Relaxed structures from a DFT study of atomic F adsorbed on bare TaC(100)

They can include metastable forms and reference structures, such as a clean host or a free molecule. Learned potentials proposed many of the starting structures, and made any amorphous part.

A slab (C52FTa52), relaxed in r2SCAN+rVV10 with the first 52 atoms held:
105
Lattice="11.3545 0 0 0 11.3545 0 0 0 24" pbc="T T F"
C 0 0 5
Ta 2.184 0.437 5
C 4.367 0.873 5
Ta 6.551 1.31 5
C 8.734 1.747 5
Ta 10.918 2.184 5
C 1.747 2.62 5
Ta 3.93 3.057 5
C 6.114 3.494 5
Ta 8.298 3.93 5
C 10.481 4.367 5
Ta 1.31 4.804 5
C 3.494 5.241 5
Ta 5.677 5.677 5
C 7.861 6.114 5
Ta 10.044 6.551 5
C 0.873 6.987 5
Ta 3.057 7.424 5
C 5.241 7.861 5
Ta 7.424 8.298 5
C 9.608 8.734 5
Ta 0.437 9.171 5
C 2.62 9.608 5
Ta 4.804 10.044 5
C 6.987 10.481 5
Ta 9.171 10.918 5
Ta 0 0 7.227
C 2.184 0.437 7.227
Ta 4.367 0.873 7.227
C 6.551 1.31 7.227
Ta 8.734 1.747 7.227
C 10.918 2.184 7.227
Ta 1.747 2.62 7.227
C 3.93 3.057 7.227
Ta 6.114 3.494 7.227
C 8.298 3.93 7.227
Ta 10.481 4.367 7.227
C 1.31 4.804 7.227
Ta 3.494 5.241 7.227
C 5.677 5.677 7.227
Ta 7.861 6.114 7.227
C 10.044 6.551 7.227
Ta 0.873 6.987 7.227
C 3.057 7.424 7.227
Ta 5.241 7.861 7.227
C 7.424 8.298 7.227
Ta 9.608 8.734 7.227
C 0.437 9.171 7.227
Ta 2.62 9.608 7.227
C 4.804 10.044 7.227
Ta 6.987 10.481 7.227
C 9.171 10.918 7.227
Ta 2.19 0.442 9.389
Ta 6.546 1.316 9.389
Ta 10.919 2.179 9.384
Ta 3.93 3.057 9.389
Ta 8.296 3.936 9.384
Ta 1.315 4.798 9.389
Ta 5.672 5.673 9.389
Ta 10.034 6.598 9.399
Ta 3.053 7.423 9.384
Ta 7.471 8.308 9.399
Ta 0.39 9.161 9.398
Ta 4.809 10.046 9.383
Ta 9.181 10.871 9.398
C 0.003 0 9.476
C 4.367 0.872 9.475
C 8.736 1.739 9.474
C 1.746 2.62 9.475
C 6.115 3.494 9.475
C 10.479 4.375 9.475
C 3.494 5.242 9.475
C 7.858 6.115 9.476
C 0.873 6.985 9.476
C 5.248 7.863 9.475
C 9.608 8.734 9.496
C 2.612 9.606 9.474
C 6.988 10.484 9.476
Ta 0.007 0.007 11.537
Ta 4.365 0.875 11.538
Ta 8.734 1.755 11.53
Ta 1.748 2.623 11.538
Ta 6.113 3.491 11.538
Ta 10.483 4.361 11.531
Ta 3.497 5.24 11.538
Ta 7.854 6.107 11.537
Ta 0.881 6.981 11.537
Ta 5.234 7.861 11.531
Ta 2.628 9.61 11.53
Ta 6.981 10.489 11.537
C 2.185 0.435 11.716
C 6.553 1.312 11.716
C 10.917 2.183 11.714
C 3.93 3.057 11.72
C 8.298 3.932 11.713
C 1.308 4.803 11.716
C 5.676 5.679 11.716
C 10.047 6.541 11.686
C 3.057 7.426 11.714
C 7.414 8.296 11.687
C 0.447 9.173 11.686
C 4.805 10.044 11.713
C 9.169 10.928 11.686
Ta 9.607 8.733 11.824
F 9.61 8.737 13.726

A slab (C52FTa52), relaxed in rev-vdW-DF2 with the first 52 atoms held:
105
Lattice="11.3795 0 0 0 11.3795 0 0 0 24.0528" pbc="T T F"
C 0 0 5.011
Ta 2.189 0.438 5.011
C 4.377 0.875 5.011
Ta 6.565 1.313 5.011
C 8.753 1.751 5.011
Ta 10.942 2.189 5.011
C 1.751 2.626 5.011
Ta 3.939 3.064 5.011
C 6.128 3.502 5.011
Ta 8.316 3.939 5.011
C 10.504 4.377 5.011
Ta 1.313 4.815 5.011
C 3.502 5.253 5.011
Ta 5.69 5.69 5.011
C 7.878 6.128 5.011
Ta 10.066 6.565 5.011
C 0.875 7.002 5.011
Ta 3.064 7.44 5.011
C 5.253 7.878 5.011
Ta 7.44 8.316 5.011
C 9.629 8.753 5.011
Ta 0.438 9.191 5.011
C 2.626 9.629 5.011
Ta 4.815 10.066 5.011
C 7.002 10.504 5.011
Ta 9.191 10.942 5.011
Ta 0 0 7.243
C 2.189 0.438 7.243
Ta 4.377 0.875 7.243
C 6.565 1.313 7.243
Ta 8.753 1.751 7.243
C 10.942 2.189 7.243
Ta 1.751 2.626 7.243
C 3.939 3.064 7.243
Ta 6.128 3.502 7.243
C 8.316 3.939 7.243
Ta 10.504 4.377 7.243
C 1.313 4.815 7.243
Ta 3.502 5.253 7.243
C 5.69 5.69 7.243
Ta 7.878 6.128 7.243
C 10.066 6.565 7.243
Ta 0.875 7.002 7.243
C 3.064 7.44 7.243
Ta 5.253 7.878 7.243
C 7.44 8.316 7.243
Ta 9.629 8.753 7.243
C 0.438 9.191 7.243
Ta 2.626 9.629 7.243
C 4.815 10.066 7.243
Ta 7.002 10.504 7.243
C 9.191 10.942 7.243
Ta 2.188 0.44 9.408
Ta 6.568 1.308 9.412
Ta 10.937 2.185 9.412
Ta 3.929 3.107 9.422
Ta 8.313 3.938 9.408
Ta 1.356 4.824 9.422
Ta 5.647 5.68 9.422
Ta 10.069 6.566 9.409
Ta 3.073 7.397 9.422
Ta 7.446 8.319 9.412
Ta 0.434 9.196 9.412
Ta 4.815 10.064 9.408
Ta 9.191 10.942 9.412
C 0.001 0 9.495
C 4.375 0.883 9.494
C 8.753 1.752 9.495
C 1.748 2.626 9.496
C 6.127 3.499 9.496
C 10.511 4.378 9.494
C 3.501 5.252 9.514
C 7.87 6.126 9.494
C 0.875 7.005 9.496
C 5.254 7.878 9.496
C 9.629 8.752 9.495
C 2.628 9.621 9.494
C 7.002 10.504 9.495
Ta 4.377 0.87 11.56
Ta 8.756 1.75 11.567
Ta 1.744 2.619 11.566
Ta 6.135 3.494 11.566
Ta 10.498 4.376 11.56
Ta 7.883 6.128 11.56
Ta 0.868 7.01 11.565
Ta 5.259 7.886 11.566
Ta 9.626 8.754 11.567
Ta 2.625 9.634 11.56
Ta 7.004 10.507 11.567
Ta -0.001 11.377 11.567
C 2.189 0.438 11.737
C 6.563 1.312 11.739
C 10.941 2.191 11.738
C 3.941 3.053 11.711
C 8.315 3.94 11.737
C 1.302 4.813 11.711
C 5.7 5.691 11.711
C 10.067 6.564 11.736
C 3.062 7.451 11.711
C 7.441 8.314 11.739
C 0.44 9.192 11.739
C 4.814 10.066 11.737
C 9.191 10.942 11.743
Ta 3.502 5.252 11.838
F 3.502 5.252 13.757

A slab (C52FTa52), relaxed in vdW-DF2 with the first 52 atoms held:
105
Lattice="11.6168 0 0 0 11.6168 0 0 0 24.5544" pbc="T T F"
C 0 0 5.115
Ta 2.235 0.447 5.115
C 4.468 0.893 5.115
Ta 6.702 1.34 5.115
C 8.936 1.787 5.115
Ta 11.17 2.235 5.115
C 1.787 2.68 5.115
Ta 4.021 3.128 5.115
C 6.255 3.575 5.115
Ta 8.49 4.021 5.115
C 10.723 4.468 5.115
Ta 1.34 4.915 5.115
C 3.575 5.362 5.115
Ta 5.808 5.808 5.115
C 8.043 6.255 5.115
Ta 10.276 6.702 5.115
C 0.893 7.148 5.115
Ta 3.128 7.596 5.115
C 5.362 8.043 5.115
Ta 7.596 8.49 5.115
C 9.83 8.936 5.115
Ta 0.447 9.383 5.115
C 2.68 9.83 5.115
Ta 4.915 10.276 5.115
C 7.148 10.723 5.115
Ta 9.383 11.17 5.115
Ta 0 0 7.394
C 2.235 0.447 7.394
Ta 4.468 0.893 7.394
C 6.702 1.34 7.394
Ta 8.936 1.787 7.394
C 11.17 2.235 7.394
Ta 1.787 2.68 7.394
C 4.021 3.128 7.394
Ta 6.255 3.575 7.394
C 8.49 4.021 7.394
Ta 10.723 4.468 7.394
C 1.34 4.915 7.394
Ta 3.575 5.362 7.394
C 5.808 5.808 7.394
Ta 8.043 6.255 7.394
C 10.276 6.702 7.394
Ta 0.893 7.148 7.394
C 3.128 7.596 7.394
Ta 5.362 8.043 7.394
C 7.596 8.49 7.394
Ta 9.83 8.936 7.394
C 0.447 9.383 7.394
Ta 2.68 9.83 7.394
C 4.915 10.276 7.394
Ta 7.148 10.723 7.394
C 9.383 11.17 7.394
Ta 2.234 0.45 9.59
Ta 6.708 1.331 9.597
Ta 11.161 2.228 9.597
Ta 4.008 3.189 9.613
Ta 8.486 4.021 9.59
Ta 1.402 4.928 9.613
Ta 5.747 5.795 9.613
Ta 10.28 6.702 9.59
Ta 3.141 7.534 9.613
Ta 7.605 8.495 9.597
Ta 0.441 9.392 9.597
Ta 4.915 10.273 9.59
Ta 9.383 11.17 9.596
C 0.002 0.001 9.715
C 4.466 0.903 9.712
C 8.935 1.789 9.715
C 1.783 2.68 9.716
C 6.256 3.57 9.716
C 10.732 4.47 9.712
C 3.574 5.362 9.725
C 8.033 6.253 9.712
C 0.893 7.153 9.716
C 5.365 8.043 9.716
C 9.83 8.934 9.715
C 2.683 9.82 9.712
C 7.147 10.722 9.715
Ta 4.468 0.888 11.804
Ta 8.941 1.787 11.815
Ta 1.778 2.671 11.813
Ta 6.266 3.565 11.813
Ta 10.717 4.468 11.805
Ta 8.047 6.255 11.804
Ta 0.883 7.158 11.812
Ta 5.37 8.053 11.813
Ta 9.824 8.936 11.815
Ta 2.681 9.835 11.805
Ta 7.149 10.728 11.815
Ta 0 11.612 11.815
C 2.235 0.446 11.98
C 6.7 1.34 11.982
C 11.169 2.236 11.982
C 4.023 3.12 11.953
C 8.49 4.022 11.98
C 1.333 4.913 11.953
C 5.816 5.81 11.953
C 10.276 6.701 11.98
C 3.126 7.603 11.953
C 7.596 8.487 11.982
C 0.449 9.383 11.982
C 4.914 10.277 11.98
C 9.383 11.17 11.988
Ta 3.575 5.362 12.123
F 3.575 5.362 14.069

A slab (C52FTa52), relaxed in RPBE with the first 52 atoms held:
105
Lattice="11.4601 0 0 0 11.4601 0 0 0 24.2232" pbc="T T F"
C 0 0 5.047
Ta 2.204 0.441 5.047
C 4.408 0.881 5.047
Ta 6.612 1.322 5.047
C 8.815 1.763 5.047
Ta 11.02 2.204 5.047
C 1.763 2.644 5.047
Ta 3.966 3.085 5.047
C 6.171 3.526 5.047
Ta 8.375 3.966 5.047
C 10.579 4.408 5.047
Ta 1.322 4.849 5.047
C 3.526 5.29 5.047
Ta 5.73 5.73 5.047
C 7.934 6.171 5.047
Ta 10.137 6.612 5.047
C 0.881 7.052 5.047
Ta 3.085 7.493 5.047
C 5.29 7.934 5.047
Ta 7.493 8.375 5.047
C 9.697 8.815 5.047
Ta 0.441 9.256 5.047
C 2.644 9.697 5.047
Ta 4.849 10.137 5.047
C 7.052 10.579 5.047
Ta 9.256 11.02 5.047
Ta 0 0 7.294
C 2.204 0.441 7.294
Ta 4.408 0.881 7.294
C 6.612 1.322 7.294
Ta 8.815 1.763 7.294
C 11.02 2.204 7.294
Ta 1.763 2.644 7.294
C 3.966 3.085 7.294
Ta 6.171 3.526 7.294
C 8.375 3.966 7.294
Ta 10.579 4.408 7.294
C 1.322 4.849 7.294
Ta 3.526 5.29 7.294
C 5.73 5.73 7.294
Ta 7.934 6.171 7.294
C 10.137 6.612 7.294
Ta 0.881 7.052 7.294
C 3.085 7.493 7.294
Ta 5.29 7.934 7.294
C 7.493 8.375 7.294
Ta 9.697 8.815 7.294
C 0.441 9.256 7.294
Ta 2.644 9.697 7.294
C 4.849 10.137 7.294
Ta 7.052 10.579 7.294
C 9.256 11.02 7.294
Ta 2.202 0.445 9.475
Ta 6.615 1.317 9.48
Ta 11.014 2.2 9.48
Ta 3.957 3.131 9.491
Ta 8.37 3.966 9.475
Ta 1.367 4.858 9.491
Ta 5.685 5.72 9.491
Ta 10.142 6.613 9.476
Ta 3.095 7.448 9.491
Ta 7.498 8.379 9.48
Ta 0.437 9.261 9.48
Ta 4.85 10.133 9.475
Ta 9.256 11.019 9.48
C 0.001 0 9.556
C 4.406 0.889 9.556
C 8.815 1.764 9.556
C 1.761 2.645 9.558
C 6.17 3.524 9.558
C 10.586 4.409 9.556
C 3.526 5.289 9.58
C 7.926 6.169 9.556
C 0.882 7.054 9.558
C 5.291 7.933 9.558
C 9.697 8.814 9.556
C 2.646 9.69 9.556
C 7.051 10.579 9.556
Ta 4.408 0.875 11.633
Ta 8.818 1.762 11.641
Ta 1.755 2.637 11.641
Ta 6.178 3.518 11.641
Ta 10.571 4.407 11.634
Ta 7.941 6.172 11.633
Ta 0.874 7.06 11.64
Ta 5.297 7.942 11.641
Ta 9.695 8.817 11.641
Ta 2.644 9.704 11.634
Ta 7.053 10.581 11.641
Ta 11.459 11.458 11.641
C 2.204 0.442 11.827
C 6.609 1.321 11.83
C 11.018 2.206 11.83
C 3.969 3.074 11.799
C 8.374 3.968 11.827
C 1.31 4.847 11.799
C 5.741 5.732 11.8
C 10.138 6.611 11.827
C 3.083 7.505 11.799
C 7.495 8.372 11.83
C 0.443 9.258 11.83
C 4.848 10.137 11.827
C 9.256 11.019 11.834
Ta 3.527 5.289 11.928
F 3.526 5.289 13.863
